Relaxed structures: Fm-3m NbN(100) on P42/mnm SnO2(100)

3 cells of NbN(100) on 2 of SnO2(100), with [011] along [001]; the film is strained by +2.9% and +1.7% in the plane and −0.6% along its normal. The learned potential PET-MAD placed the film on the substrate, for up to three pairs of terminations. DFT then relaxed up to 6 Å on each side of the interface, with the rest of the substrate held and the rest of the film rigid, and the same atoms of each slab alone.

The interface (18 N, 18 Nb, 32 O and 16 Sn atoms), relaxed in r2SCAN+rVV10:
84
Lattice="3.2048 0 0 0 9.5039 0 0 0 44.8" pbc="T T F"
O 3.204 1.725 6.51
O 3.204 6.477 6.51
Sn 1.601 2.321 7.545
Sn 1.601 7.073 7.545
O 0 3.425 8.404
O 0 8.177 8.404
O 1.601 0.973 9.062
O 1.601 5.725 9.062
Sn 3.203 0.005 9.946
Sn 3.203 4.757 9.946
O 1.601 3.822 10.854
O 1.601 8.574 10.854
O 0 1.451 11.405
O 0 6.203 11.405
Sn 1.602 2.376 12.318
Sn 1.602 7.128 12.318
O 0 3.3 13.242
O 0 8.052 13.242
O 1.602 0.923 13.771
O 1.602 5.676 13.771
Sn 0 0 14.694
Sn 0 4.752 14.694
O 1.602 3.828 15.618
O 1.602 8.58 15.618
O 0 1.452 16.147
O 0 6.204 16.147
Sn 1.602 2.376 17.07
Sn 1.602 7.128 17.07
O 0 3.3 17.994
O 0 8.052 17.994
O 1.602 0.923 18.523
O 1.602 5.676 18.523
Sn 0 0 19.446
Sn 0 4.752 19.446
O 1.601 3.837 20.387
O 1.603 8.609 20.4
O 3.202 1.449 20.902
O 0 6.252 20.855
Sn 1.594 2.368 21.815
Sn 1.604 7.125 21.805
O 3.183 3.221 22.798
O 0.005 8.015 22.805
O 1.574 5.545 23.104
O 1.656 0.885 23.272
Sn 3.129 4.772 24.14
Sn 0.061 0.014 24.232
O 1.44 3.807 25.16
O 0.314 6.383 25.323
Nb 0.54 6.777 27.121
N 2.135 8.213 27.097
N 2.404 1.916 27.245
Nb 1.165 3.499 27.196
Nb 0.528 0.16 27.314
N 2.314 5.13 27.401
N 0.656 3.571 29.265
Nb 2.304 8.376 29.313
Nb 2.268 2.038 29.445
N 0.687 6.725 29.384
N 0.726 0.463 29.465
Nb 2.214 5.108 29.533
Nb 0.903 3.559 31.443
N 2.549 8.299 31.526
N 2.522 2.001 31.626
Nb 0.975 6.713 31.626
Nb 1.013 0.373 31.674
N 2.514 5.111 31.686
N 0.629 0.372 33.749
Nb 2.231 1.956 33.749
N 0.629 3.54 33.749
Nb 2.231 5.124 33.749
N 0.629 6.708 33.749
Nb 2.231 8.292 33.749
N 2.238 1.965 35.901
N 2.238 5.133 35.901
N 2.238 8.3 35.901
Nb 0.634 0.378 36.059
Nb 0.634 3.546 36.059
Nb 0.634 6.714 36.059
Nb 2.235 1.962 37.976
Nb 2.235 5.13 37.976
Nb 2.235 8.298 37.976
N 0.637 0.38 38.24
N 0.637 3.548 38.24
N 0.637 6.716 38.24

The strained slab of Fm-3m NbN(100) alone (18 N and 18 Nb atoms), relaxed in r2SCAN+rVV10:
36
Lattice="3.2048 0 0 0 9.5039 0 0 0 25.6" pbc="T T F"
N 1.862 1.965 7.146
N 1.795 8.38 7.113
N 1.93 5.198 7.447
Nb 0.173 0.402 7.47
Nb 0.192 6.902 7.539
Nb 0.326 3.464 7.55
Nb 2.017 2.112 9.437
Nb 2.015 8.338 9.424
N 0.395 0.466 9.535
N 0.428 3.665 9.637
Nb 2.061 5.205 9.614
N 0.433 6.771 9.613
N 1.853 2.014 11.644
N 1.856 8.382 11.637
Nb 0.202 0.441 11.84
Nb 0.203 3.569 11.842
N 1.863 5.198 11.761
Nb 0.202 6.824 11.836
N 0.677 0.438 13.897
Nb 2.279 2.022 13.897
N 0.677 3.606 13.897
Nb 2.279 5.19 13.897
N 0.677 6.774 13.897
Nb 2.279 8.358 13.897
N 2.285 2.03 16.049
N 2.285 5.198 16.049
N 2.285 8.366 16.049
Nb 0.682 0.444 16.206
Nb 0.682 3.612 16.206
Nb 0.682 6.78 16.206
Nb 2.283 2.027 18.124
Nb 2.283 5.195 18.124
Nb 2.283 8.363 18.124
N 0.684 0.445 18.388
N 0.684 3.613 18.388
N 0.684 6.781 18.388
